Relaxed structures from a DFT study of an N vacancy near the interface of Si3N4 on the polar faces of Al0.25Ga0.75N

They can include metastable forms and reference structures, such as a clean host or a free molecule. Learned potentials proposed many of the starting structures, and made any amorphous part.

A periodic cell (Al20Ga55H21N145Si50, net moment 1 μB), relaxed in r2SCAN:
291
Lattice="11.4786 0 0 -0.4415 11.4701 0 -0.3003 -0.2072 23.7841" pbc="T T T"
H 7.459 10.225 0.016
N 10.255 1.186 0.449
N 0.056 6.644 0.527
N 7.091 1.939 0.747
N 9.188 4.413 0.679
N 0.712 3.534 0.804
N 6.108 4.979 0.807
N 2.174 8.903 0.822
N 10.635 9.702 0.813
N 4.365 11.055 0.793
N 3.141 5.827 0.925
N 8.342 7.361 0.926
N 5.294 8.025 0.912
N 1.76 0.465 0.963
N 7.544 10.393 1.007
Ga 8.818 2.494 1.237
Ga 2.619 4.066 1.246
Al 0.464 1.689 1.323
Ga 1.813 7.054 1.348
Ga 10.178 7.876 1.326
Al 9.311 10.972 1.317
Ga 6.607 0.244 1.391
Ga 3.506 0.928 1.45
Ga 5.773 3.091 1.42
Ga 10.963 4.894 1.393
Al 0.92 10.219 1.399
Ga 7.858 5.563 1.458
Al 4.803 6.253 1.452
Ga 3.95 9.309 1.492
Ga 7.029 8.618 1.552
N 0.398 1.749 3.244
N 8.838 2.512 3.246
N 9.277 10.939 3.232
N 6.582 0.194 3.349
N 2.636 4.024 3.269
N 11.002 4.848 3.301
N 1.77 7.109 3.345
N 10.142 7.85 3.284
N 0.91 10.081 3.307
N 3.547 0.957 3.392
N 5.729 3.309 3.371
N 7.868 5.547 3.376
N 4.865 6.32 3.365
N 3.939 9.312 3.415
N 6.986 8.606 3.456
Ga 1.729 0.451 3.898
Ga 10.147 1.243 3.936
Ga 7.054 1.992 3.935
Ga 0.865 3.516 3.908
Ga 9.245 4.282 3.95
Al 3.075 5.804 3.861
Ga 10.596 9.652 3.922
Ga 3.95 2.762 3.963
Al 6.131 5.054 3.971
Ga 0.004 6.61 3.978
Ga 8.375 7.342 3.977
Al 5.252 8.069 4.012
Al 2.177 8.85 3.982
Ga 7.504 10.427 3.965
Ga 4.401 11.135 4.024
N 3.024 5.829 5.806
N 1.729 0.459 5.875
N 10.133 1.226 5.887
N 7.024 1.948 5.902
N 3.927 2.754 5.909
N 0.815 3.544 5.878
N 9.285 4.295 5.897
N 6.139 5.04 5.855
N 0 6.557 5.928
N 8.37 7.358 5.912
N 5.221 8.123 5.889
N 2.196 8.846 5.884
N 10.572 9.65 5.873
N 7.457 10.451 5.917
N 4.406 11.124 5.975
Al 6.581 0.206 6.531
Ga 3.487 0.965 6.545
Ga 0.423 1.741 6.539
Ga 8.796 2.495 6.511
Ga 5.701 3.254 6.523
Ga 2.6 4.048 6.508
Al 11.019 4.797 6.503
Ga 7.906 5.554 6.493
Ga 4.795 6.31 6.501
Al 1.754 7.086 6.472
Ga 10.147 7.872 6.527
Ga 7.007 8.638 6.5
Al 3.923 9.361 6.515
Ga 0.866 10.144 6.539
Ga 9.246 10.914 6.537
N 6.559 0.212 8.432
N 11.018 4.787 8.402
N 7.849 5.551 8.428
N 1.75 7.091 8.366
N 6.965 8.623 8.444
N 3.942 9.327 8.405
N 3.446 1.001 8.512
N 0.442 1.701 8.514
N 8.78 2.499 8.452
N 5.653 3.28 8.482
N 2.633 4.005 8.471
N 4.845 6.311 8.463
N 10.13 7.909 8.468
N 0.87 10.19 8.513
N 9.235 10.912 8.489
Ga 9.224 4.31 9.021
Al 6.126 5.03 9.042
Ga -0.015 6.599 9.018
Ga 8.336 7.359 9.009
Al 5.24 8.086 9.021
Ga 10.112 1.233 9.104
Ga 7.001 1.996 9.088
Al 3.919 2.756 9.095
Ga 0.864 3.515 9.125
Ga 3.04 5.811 9.085
Ga 2.174 8.853 9.104
Ga 7.449 10.405 9.082
Ga 4.329 11.132 9.058
Al 1.741 0.453 9.158
Ga 10.583 9.691 9.185
N 9.207 4.313 10.944
N 6.138 5.002 10.937
N -0.007 6.642 10.943
N 8.352 7.384 10.918
N 5.218 8.085 10.909
N 10.082 1.295 11.05
N 3.913 2.767 10.997
N 2.973 5.841 11.033
N 7.44 10.411 11.044
N 4.273 11.048 10.999
N 1.7 0.455 11.084
N 7.049 1.98 11.061
N 0.829 3.495 11.125
N 2.187 8.805 11.074
N 10.57 9.755 11.205
Ga 10.977 4.867 11.524
Ga 6.473 0.167 11.59
Al 0.365 1.707 11.649
Al 8.797 2.579 11.572
Ga 5.68 3.232 11.63
Ga 7.871 5.622 11.572
Ga 4.793 6.271 11.554
Ga 10.106 7.901 11.6
Ga 6.988 8.596 11.559
Al 3.935 9.266 11.601
Ga 3.487 0.969 11.704
Al 1.676 7.07 11.675
Ga 2.612 4.058 11.782
Ga 9.139 11.025 11.754
Ga 0.953 10.119 11.864
H 0.245 1.511 13.227
H 3.725 1.129 13.285
N 6.086 0.01 13.421
N 8.938 2.947 13.378
N 10.787 5.205 13.449
N 6.967 8.286 13.447
N 8.068 5.775 13.489
N 5.001 6.111 13.454
N 1.384 7.158 13.548
N 9.982 7.823 13.494
N 4.048 8.696 13.553
N 5.566 3.149 13.728
N 2.94 4.282 13.66
N 9.011 0.001 13.802
N 1.568 9.84 13.816
H -0.024 4.54 13.873
Si 9.139 4.569 13.926
H 4.253 9.631 13.945
H 6.537 3.401 13.951
Si 8.383 7.42 14.003
Si 5.476 7.623 14.043
Si -0.225 6.846 14.116
Si 4.543 4.662 14.217
H 0.433 2.656 14.297
Si 2.373 8.35 14.317
Si 5.593 1.347 14.444
H 9.311 10.978 14.356
Si 6.946 11.188 14.489
Si 8.826 1.726 14.56
N 0.537 3.395 15.006
N 7.248 1.392 15.145
Si 2.158 3.907 15.124
Si 0.882 10.609 15.11
N 1.512 0.811 15.386
N 10.655 10.653 15.524
N 9.182 4.321 15.594
N 3.352 2.748 15.715
N 8.441 7.864 15.711
N 4.642 0.474 15.769
N 10.081 1.841 15.762
N 5.664 7.665 15.756
N 6.572 10.188 15.799
N -0.407 6.795 15.869
Si 10.596 3.462 16.024
N 4.689 4.845 15.951
N 2.789 8.052 16.009
Si -0.118 0.813 16.133
Si 3.009 1.187 16.15
H 9.017 5.115 16.199
N 1.928 5.259 16.256
Si 7.011 8.594 16.299
Si 9.778 7.586 16.747
Si 4.52 3.354 16.849
Si 4.35 7.936 16.757
N 1.259 10.023 16.753
Si 5.241 10.875 16.782
H 6.398 2.066 16.951
Si 0.472 5.755 17.008
Si 3.423 5.401 17.064
Si -0.394 10.201 17.147
N 4.217 9.586 17.396
N 11.039 4.219 17.467
Si 2.483 9.17 17.458
N 5.674 2.379 17.603
H 6.764 6.053 17.699
N 2.6 1.356 17.804
N 10.268 8.921 17.788
N -0.177 0.319 17.855
N 9.356 6.439 17.94
N 4.034 6.709 17.965
N 7.04 8.767 18.014
N 6.798 0.127 18.051
N 3.476 4.012 18.065
H 2.066 0.609 18.221
N 0.566 6.752 18.446
H 8.69 2.151 18.464
Si 7.884 6.002 18.651
Si 7.323 10.362 18.736
Si 2.649 2.743 18.806
N 9.585 2.212 18.942
Si 10.009 3.893 18.897
Si 5.875 1.292 19.04
Si 10.302 0.691 19.247
N 8.3 4.436 19.203
Si 10.524 6.517 19.225
N 2.075 8.856 19.196
N 8.93 10.673 19.344
Si 10.07 9.302 19.489
Si 6.449 8.132 19.583
Si 4.229 6.284 19.697
N 1.238 3.034 19.789
Si 1.565 7.276 19.795
N 4.931 -0.012 19.87
N 10.876 4.982 19.928
N 3.736 2.338 20.05
N 5.365 4.908 20.078
N 2.518 5.863 20.128
N 7.454 6.871 20.106
N 4.845 7.935 20.148
N 9.857 7.779 20.17
N 6.588 9.765 20.175
N 6.347 2.491 20.263
Si 7.054 4.063 20.31
N 2.095 0.329 20.363
N -0.069 9.894 20.447
Si 1.678 10.077 20.435
Si 1.073 4.654 20.453
Si 3.708 0.777 20.725
Si 4.843 3.37 20.688
Si 4.737 9.766 20.673
Si 1.053 1.6 20.865
H -0.432 10.714 20.95
N 10.921 0.938 20.953
Si 8.653 7.386 21.325
N 0.67 7.381 21.411
H 0.127 8.245 21.372
N 3.097 9.914 21.544
Si 7.211 10.113 21.771
N 8.331 0.29 22.023
N 7.31 4.335 22.05
N 0.728 4.829 22.168
N 9.515 6.043 22.221
N 8.16 8.762 22.175
Si 9.777 1.253 22.349
N 5.492 10.181 22.265
H 7.544 0.83 22.404
N 3.951 0.981 22.433
N 1.539 2.274 22.363
N 10.043 3.037 22.352
N 4.474 3.635 22.358
H 5.437 6.138 22.466
Si -0.19 6.252 22.493
Si 8.922 4.414 22.687
Si 5.74 4.741 22.841
Si 4.019 10.859 22.832
Si 0.285 3.35 22.866
Si 3.252 2.487 23.01
H 1.955 8.679 23.584
H 10.285 9.478 23.572
H 7.973 7.3 23.699
H 5.022 7.879 23.675

A periodic cell (Al20Ga55H21N145Si50, charge +1), relaxed in r2SCAN:
291
Lattice="11.4786 0 0 -0.4415 11.4701 0 -0.3003 -0.2072 23.7841" pbc="T T T"
H 7.296 10.321 0.011
N 10.205 1.202 0.464
N 0.049 6.635 0.531
N 7.023 1.969 0.747
N 9.183 4.415 0.678
N 0.745 3.524 0.818
N 6.118 5.047 0.777
N 2.144 8.894 0.815
N 10.578 9.691 0.799
N 4.319 11.085 0.781
N 1.646 0.422 0.903
N 3.13 5.796 0.906
N 8.321 7.395 0.908
N 5.258 8.048 0.898
N 7.479 10.431 0.997
Ga 8.796 2.496 1.231
Al 0.41 1.683 1.334
Ga 1.8 7.041 1.349
Ga 10.159 7.871 1.324
Al 9.261 10.969 1.305
Ga 6.551 0.273 1.421
Ga 3.361 0.849 1.403
Ga 2.581 4.087 1.369
Ga 10.961 4.889 1.393
Ga 7.88 5.61 1.447
Al 4.78 6.28 1.446
Al 0.854 10.182 1.388
Ga 5.921 3.258 1.455
Ga 6.999 8.643 1.537
Ga 3.913 9.322 1.489
N 0.372 1.752 3.244
N 8.804 2.518 3.236
N 9.242 10.94 3.22
N 3.511 0.976 3.327
N 5.687 3.328 3.346
N 2.604 4.041 3.323
N 10.982 4.848 3.299
N 1.754 7.109 3.34
N 10.121 7.849 3.28
N 0.88 10.083 3.296
N 6.545 0.214 3.359
N 7.844 5.556 3.362
N 4.836 6.335 3.356
N 6.96 8.618 3.442
N 3.909 9.327 3.408
Ga 1.695 0.45 3.906
Ga 10.114 1.241 3.935
Ga 0.823 3.515 3.938
Ga 9.22 4.29 3.949
Al 3.056 5.825 3.899
Ga 10.565 9.655 3.922
Ga 7.029 2 3.95
Ga 3.914 2.76 3.971
Al 6.106 5.083 3.977
Ga -0.017 6.613 3.982
Ga 8.351 7.355 3.977
Al 5.229 8.086 4.01
Al 2.15 8.856 3.982
Ga 7.473 10.434 3.967
Ga 4.361 11.149 4.018
N 6.118 5.046 5.849
N 3.008 5.837 5.821
N 1.712 0.464 5.868
N 10.11 1.23 5.881
N 7 1.961 5.898
N 3.91 2.754 5.902
N 0.794 3.546 5.89
N 9.265 4.301 5.891
N -0.018 6.561 5.926
N 8.348 7.365 5.906
N 5.201 8.132 5.883
N 2.174 8.851 5.879
N 10.55 9.656 5.868
N 7.433 10.459 5.912
N 4.378 11.136 5.962
Al 6.557 0.213 6.531
Ga 0.4 1.741 6.548
Ga 8.779 2.502 6.516
Ga 5.68 3.264 6.534
Ga 2.581 4.052 6.519
Al 10.998 4.803 6.511
Ga 7.888 5.561 6.497
Ga 4.78 6.322 6.514
Al 1.733 7.094 6.483
Ga 10.128 7.878 6.529
Ga 6.987 8.646 6.505
Al 3.901 9.368 6.516
Ga 0.845 10.147 6.543
Ga 9.224 10.918 6.54
Ga 3.466 0.969 6.559
N 6.543 0.217 8.428
N 8.766 2.503 8.45
N 11.003 4.79 8.405
N 7.835 5.555 8.427
N 1.736 7.096 8.37
N 6.952 8.627 8.443
N 3.929 9.333 8.402
N 3.431 1.005 8.514
N 0.427 1.702 8.514
N 5.638 3.285 8.483
N 2.621 4.007 8.472
N 4.833 6.316 8.466
N 10.116 7.912 8.466
N 0.856 10.194 8.511
N 9.22 10.915 8.487
Ga 9.21 4.313 9.027
Al 6.114 5.035 9.05
Ga -0.029 6.603 9.024
Ga 8.323 7.362 9.015
Al 5.227 8.092 9.027
Ga 10.097 1.236 9.109
Ga 6.988 1.998 9.093
Al 3.906 2.759 9.104
Ga 0.85 3.518 9.131
Ga 3.028 5.815 9.091
Ga 2.161 8.858 9.11
Ga 7.435 10.41 9.085
Ga 4.316 11.135 9.066
Al 1.726 0.455 9.165
Ga 10.568 9.694 9.189
N 9.199 4.314 10.947
N 6.131 5.002 10.941
N -0.014 6.643 10.945
N 8.346 7.384 10.92
N 5.212 8.087 10.912
N 3.906 2.766 11.001
N 2.968 5.841 11.036
N 7.433 10.413 11.044
N 4.266 11.05 11.003
N 1.691 0.455 11.086
N 10.074 1.296 11.05
N 7.042 1.982 11.061
N 0.822 3.495 11.127
N 2.182 8.806 11.076
N 10.562 9.755 11.205
Ga 10.971 4.867 11.527
Ga 6.466 0.168 11.594
Al 8.79 2.579 11.577
Ga 5.673 3.231 11.634
Ga 7.864 5.622 11.58
Ga 4.786 6.272 11.559
Ga 10.101 7.902 11.603
Ga 6.984 8.597 11.563
Al 3.93 9.268 11.607
Ga 3.477 0.969 11.712
Al 0.357 1.707 11.654
Al 1.671 7.071 11.677
Ga 2.607 4.058 11.787
Ga 9.133 11.026 11.758
Ga 0.946 10.119 11.868
H 0.237 1.509 13.232
H 3.71 1.124 13.289
N 6.089 0.011 13.425
N 8.939 2.945 13.383
N 10.79 5.202 13.452
N 8.071 5.772 13.494
N 5.004 6.11 13.457
N 1.39 7.154 13.55
N 9.987 7.82 13.495
N 6.972 8.285 13.451
N 4.052 8.694 13.557
N 5.572 3.144 13.731
N 2.948 4.275 13.664
N 9.017 -0.003 13.802
N 1.571 9.836 13.817
H 6.545 3.396 13.948
H -0.019 4.536 13.873
Si 9.143 4.566 13.931
H 4.256 9.629 13.95
Si 8.389 7.417 14.004
Si 5.482 7.62 14.045
Si -0.219 6.843 14.116
Si 4.551 4.658 14.218
H 0.439 2.654 14.297
Si 2.378 8.346 14.318
H 9.317 10.973 14.354
Si 5.605 1.347 14.452
Si 6.952 11.183 14.488
Si 8.834 1.723 14.565
N 0.545 3.391 15.008
Si 2.167 3.9 15.126
Si 0.891 10.608 15.11
N 7.257 1.386 15.151
N 1.522 0.809 15.389
N 10.663 10.652 15.529
N 9.192 4.32 15.6
N 3.364 2.743 15.722
N 8.453 7.859 15.713
N 4.654 0.47 15.777
N 10.087 1.838 15.77
N 5.676 7.658 15.759
N 6.581 10.181 15.798
N -0.394 6.791 15.87
Si 10.606 3.459 16.027
N 4.703 4.839 15.954
N 2.799 8.047 16.013
Si -0.108 0.811 16.135
Si 3.019 1.181 16.154
H 9.029 5.114 16.204
N 1.942 5.252 16.259
Si 7.024 8.589 16.297
Si 9.792 7.583 16.747
Si 4.362 7.93 16.756
N 1.272 10.023 16.753
Si 5.256 10.867 16.781
H 6.414 2.064 16.947
Si 4.535 3.349 16.851
Si 0.487 5.751 17.007
Si 3.436 5.395 17.063
Si -0.38 10.197 17.148
N 4.233 9.579 17.399
N 11.055 4.211 17.472
Si 2.497 9.168 17.454
N 5.693 2.374 17.605
H 6.779 6.043 17.702
N 2.605 1.351 17.81
N 10.285 8.915 17.792
N -0.159 0.315 17.862
N 9.374 6.433 17.941
N 6.83 0.12 18.047
N 4.048 6.702 17.966
N 7.063 8.762 18.014
N 3.493 4.008 18.072
H 2.04 0.615 18.207
N 0.584 6.745 18.448
H 8.734 2.135 18.457
Si 7.904 5.993 18.649
Si 7.351 10.355 18.737
Si 2.66 2.74 18.805
Si 10.033 3.886 18.902
Si 5.908 1.28 19.029
N 9.61 2.203 18.971
N 8.32 4.427 19.203
Si 10.542 6.511 19.222
N 2.092 8.851 19.196
Si 10.334 0.683 19.261
N 8.956 10.668 19.36
Si 10.092 9.296 19.491
Si 6.474 8.123 19.575
Si 4.243 6.279 19.691
N 1.262 3.029 19.812
Si 1.582 7.272 19.794
N 4.96 -0.035 19.853
N 10.896 4.978 19.935
N 3.752 2.328 20.046
N 5.383 4.9 20.091
N 2.536 5.86 20.135
N 7.473 6.86 20.107
N 4.869 7.925 20.144
N 9.88 7.772 20.171
N 6.613 9.754 20.177
N 6.366 2.479 20.266
Si 7.075 4.052 20.302
N 2.118 0.319 20.38
Si 1.696 10.064 20.437
Si 1.095 4.656 20.456
N -0.049 9.889 20.454
Si 3.74 0.758 20.689
Si 4.864 3.358 20.677
Si 4.763 9.743 20.663
Si 1.095 1.598 20.89
N 10.958 0.94 20.984
H -0.411 10.701 20.968
Si 8.674 7.378 21.319
N 0.687 7.379 21.419
H 0.144 8.242 21.376
N 3.121 9.889 21.541
Si 7.244 10.095 21.769
N 8.348 0.286 22.01
N 7.326 4.333 22.046
N 0.752 4.832 22.176
N 9.529 6.038 22.222
N 8.188 8.75 22.181
H 7.54 0.84 22.317
Si 9.788 1.258 22.346
N 5.517 10.155 22.272
N 4.018 0.952 22.392
N 1.613 2.293 22.39
N 10.076 3.039 22.371
N 4.49 3.625 22.361
H 5.431 6.156 22.433
Si -0.178 6.25 22.489
Si 8.94 4.417 22.682
Si 5.751 4.765 22.8
Si 4.037 10.829 22.811
Si 0.326 3.356 22.875
Si 3.334 2.42 22.97
H 1.924 8.667 23.577
H 10.218 9.458 23.559
H 7.963 7.353 23.68
H 4.987 7.903 23.661

A periodic cell (Al20Ga55H21N145Si50, charge +2, net moment 1 μB), relaxed in r2SCAN:
291
Lattice="11.4786 0 0 -0.4415 11.4701 0 -0.3003 -0.2072 23.7841" pbc="T T T"
H 7.295 10.314 0.014
N 10.205 1.203 0.463
N 0.05 6.636 0.533
N 7.022 1.969 0.747
N 9.183 4.416 0.68
N 0.745 3.525 0.819
N 6.118 5.047 0.782
N 2.145 8.894 0.818
N 10.578 9.691 0.802
N 4.317 11.088 0.783
N 1.646 0.422 0.901
N 3.13 5.796 0.908
N 8.321 7.394 0.912
N 5.258 8.048 0.902
N 7.479 10.43 1
Ga 8.795 2.496 1.233
Al 0.41 1.683 1.336
Ga 10.158 7.872 1.328
Al 9.261 10.968 1.306
Ga 6.553 0.274 1.424
Ga 3.358 0.844 1.41
Ga 2.58 4.089 1.373
Ga 10.961 4.889 1.397
Ga 1.801 7.042 1.353
Al 0.853 10.181 1.39
Ga 5.924 3.257 1.462
Ga 7.88 5.61 1.452
Al 4.779 6.28 1.451
Ga 6.998 8.642 1.542
Ga 3.913 9.322 1.492
N 0.372 1.751 3.247
N 8.804 2.516 3.238
N 9.242 10.938 3.222
N 3.511 0.975 3.332
N 2.604 4.039 3.327
N 10.982 4.846 3.303
N 1.754 7.107 3.345
N 10.121 7.847 3.284
N 0.88 10.082 3.299
N 6.544 0.212 3.362
N 5.686 3.326 3.351
N 7.843 5.554 3.367
N 4.835 6.333 3.362
N 6.96 8.616 3.447
N 3.909 9.326 3.411
Ga 1.693 0.448 3.907
Ga 10.114 1.239 3.935
Ga 0.823 3.513 3.939
Al 3.056 5.823 3.902
Ga 10.564 9.653 3.922
Ga 7.029 1.998 3.952
Ga 3.914 2.758 3.973
Ga 9.22 4.288 3.95
Al 6.106 5.081 3.981
Ga -0.016 6.611 3.984
Ga 8.351 7.353 3.979
Al 5.228 8.084 4.013
Al 2.149 8.854 3.984
Ga 7.474 10.432 3.968
Ga 4.362 11.146 4.02
N 3.007 5.833 5.827
N 1.711 0.46 5.872
N 10.11 1.227 5.883
N 7 1.958 5.903
N 3.909 2.75 5.907
N 0.794 3.542 5.895
N 9.265 4.297 5.895
N 6.117 5.042 5.855
N -0.018 6.557 5.931
N 8.348 7.36 5.91
N 5.2 8.127 5.888
N 2.174 8.847 5.884
N 10.55 9.652 5.87
N 7.433 10.455 5.915
N 4.377 11.132 5.966
Al 6.557 0.208 6.529
Ga 0.399 1.737 6.545
Ga 8.779 2.498 6.514
Ga 5.68 3.26 6.534
Ga 2.581 4.047 6.518
Al 10.998 4.8 6.51
Ga 7.888 5.558 6.496
Ga 4.779 6.318 6.514
Al 1.733 7.09 6.484
Ga 10.127 7.874 6.527
Ga 6.987 8.642 6.503
Al 3.9 9.364 6.516
Ga 0.844 10.142 6.54
Ga 9.223 10.915 6.537
Ga 3.465 0.963 6.557
N 6.542 0.211 8.43
N 11.001 4.785 8.408
N 7.833 5.55 8.43
N 1.737 7.087 8.377
N 6.951 8.621 8.445
N 3.928 9.327 8.406
N 3.43 0.998 8.518
N 0.426 1.696 8.517
N 8.766 2.497 8.452
N 5.637 3.279 8.49
N 2.62 4 8.48
N 4.83 6.31 8.474
N 10.115 7.906 8.467
N 0.855 10.188 8.513
N 9.22 10.911 8.487
Ga 9.208 4.308 9.022
Al 6.114 5.03 9.046
Ga -0.032 6.598 9.021
Ga 8.323 7.357 9.009
Al 5.227 8.087 9.024
Ga 10.097 1.23 9.105
Ga 6.99 1.991 9.085
Al 3.906 2.749 9.096
Ga 0.845 3.511 9.121
Ga 3.027 5.808 9.087
Ga 2.16 8.853 9.105
Ga 7.436 10.403 9.078
Ga 4.316 11.129 9.061
Al 1.724 0.449 9.162
Ga 10.567 9.688 9.18
N 9.197 4.308 10.947
N 6.13 4.998 10.947
N -0.015 6.637 10.947
N 8.344 7.378 10.92
N 5.209 8.078 10.915
N 3.909 2.754 11.007
N 7.434 10.405 11.04
N 4.267 11.041 11.004
N 1.689 0.448 11.09
N 10.075 1.291 11.052
N 7.042 1.974 11.061
N 0.823 3.491 11.132
N 2.969 5.826 11.054
N 2.179 8.796 11.078
N 10.561 9.748 11.201
Ga 10.964 4.864 11.521
Ga 6.47 0.158 11.583
Al 8.791 2.574 11.574
Ga 5.681 3.224 11.613
Ga 7.868 5.619 11.573
Ga 4.791 6.268 11.552
Ga 10.097 7.897 11.596
Ga 6.984 8.593 11.556
Al 3.926 9.26 11.601
Ga 3.477 0.948 11.709
Al 0.355 1.7 11.654
Ga 2.611 4.034 11.739
Al 1.666 7.065 11.674
Ga 9.136 11.018 11.746
Ga 0.939 10.109 11.856
H 0.241 1.538 13.238
H 3.707 1.119 13.286
N 6.106 0.003 13.419
N 8.929 2.944 13.383
N 10.773 5.202 13.448
N 6.965 8.282 13.448
N 8.053 5.771 13.497
N 4.984 6.109 13.467
N 9.982 7.815 13.492
N 1.399 7.118 13.559
N 4.045 8.688 13.559
N 2.991 4.246 13.704
N 9.03 -0.009 13.799
N 5.589 3.138 13.753
N 1.555 9.81 13.817
H 6.574 3.376 13.935
H -0.041 4.534 13.865
Si 9.128 4.565 13.932
H 4.246 9.626 13.948
Si 8.383 7.417 14.006
Si 5.476 7.633 14.05
Si -0.231 6.837 14.117
H 0.448 2.678 14.296
Si 4.627 4.653 14.255
Si 2.375 8.335 14.325
H 9.334 10.968 14.349
Si 5.645 1.335 14.444
Si 6.97 11.169 14.483
Si 8.847 1.714 14.557
N 0.535 3.418 15.009
Si 0.887 10.601 15.107
N 7.275 1.374 15.152
Si 2.125 3.954 15.183
N 1.528 0.809 15.37
N 10.664 10.659 15.529
N 9.178 4.326 15.603
N 3.321 2.797 15.731
N 8.449 7.862 15.713
N 4.659 0.509 15.76
N 10.097 1.846 15.763
N 5.673 7.66 15.761
N 6.578 10.181 15.796
N -0.398 6.798 15.871
Si 10.591 3.471 16.034
N 4.733 4.847 15.976
N 2.8 8.046 16.019
Si -0.106 0.815 16.133
Si 3.024 1.185 16.121
H 9.013 5.124 16.203
N 1.946 5.292 16.276
Si 7.023 8.591 16.303
N 1.272 10.029 16.75
Si 9.787 7.591 16.751
Si 4.364 7.948 16.761
Si 5.263 10.883 16.781
Si 4.562 3.369 16.872
H 6.429 2.073 16.953
Si 0.472 5.773 17.021
Si 3.448 5.42 17.08
Si -0.379 10.204 17.151
N 4.227 9.602 17.383
N 11.058 4.224 17.471
Si 2.493 9.177 17.46
N 5.698 2.376 17.604
H 6.784 6.049 17.702
N 2.61 1.375 17.779
N 10.282 8.924 17.791
N -0.146 0.327 17.86
N 9.376 6.441 17.945
N 6.829 0.13 18.045
N 4.062 6.718 17.974
N 7.059 8.769 18.017
H 1.974 0.666 18.124
N 3.489 4.01 18.057
H 8.725 2.146 18.48
N 0.58 6.761 18.453
Si 7.905 6 18.653
Si 7.352 10.363 18.739
Si 2.662 2.741 18.811
Si 10.033 3.895 18.908
Si 5.907 1.281 19.043
N 9.619 2.213 18.961
N 8.323 4.433 19.204
Si 10.54 6.522 19.234
N 2.096 8.859 19.194
Si 10.338 0.693 19.262
N 8.959 10.68 19.351
Si 10.091 9.305 19.494
Si 6.478 8.132 19.584
Si 4.251 6.294 19.708
N 1.269 3.036 19.81
Si 1.583 7.281 19.8
N 4.963 -0.032 19.852
N 10.901 4.985 19.935
N 3.774 2.326 20.024
N 5.381 4.903 20.08
N 2.539 5.866 20.126
N 7.474 6.865 20.11
N 9.876 7.783 20.176
N 4.872 7.937 20.151
N 6.617 9.764 20.179
N 6.374 2.485 20.265
Si 7.081 4.058 20.308
N 2.121 0.332 20.358
N -0.046 9.898 20.448
Si 1.698 10.077 20.432
Si 1.097 4.662 20.462
Si 3.742 0.76 20.689
Si 4.869 3.362 20.681
Si 4.765 9.752 20.67
Si 1.096 1.603 20.891
N 10.96 0.946 20.981
H -0.409 10.708 20.966
Si 8.673 7.385 21.327
N 0.689 7.382 21.417
H 0.148 8.248 21.378
N 3.119 9.903 21.537
Si 7.244 10.105 21.775
N 8.348 0.294 22.008
N 7.325 4.34 22.048
N 0.754 4.836 22.177
N 9.531 6.043 22.221
N 8.186 8.758 22.183
H 7.543 0.847 22.323
N 5.515 10.164 22.272
N 4.016 0.96 22.389
Si 9.788 1.263 22.352
N 1.615 2.298 22.387
N 10.078 3.044 22.369
N 4.489 3.629 22.358
H 5.429 6.155 22.433
Si -0.176 6.253 22.496
Si 8.941 4.421 22.687
Si 5.75 4.766 22.81
Si 4.036 10.838 22.815
Si 0.327 3.36 22.878
Si 3.334 2.425 22.98
H 1.925 8.667 23.58
H 10.218 9.457 23.561
H 7.961 7.349 23.685
H 4.987 7.901 23.665
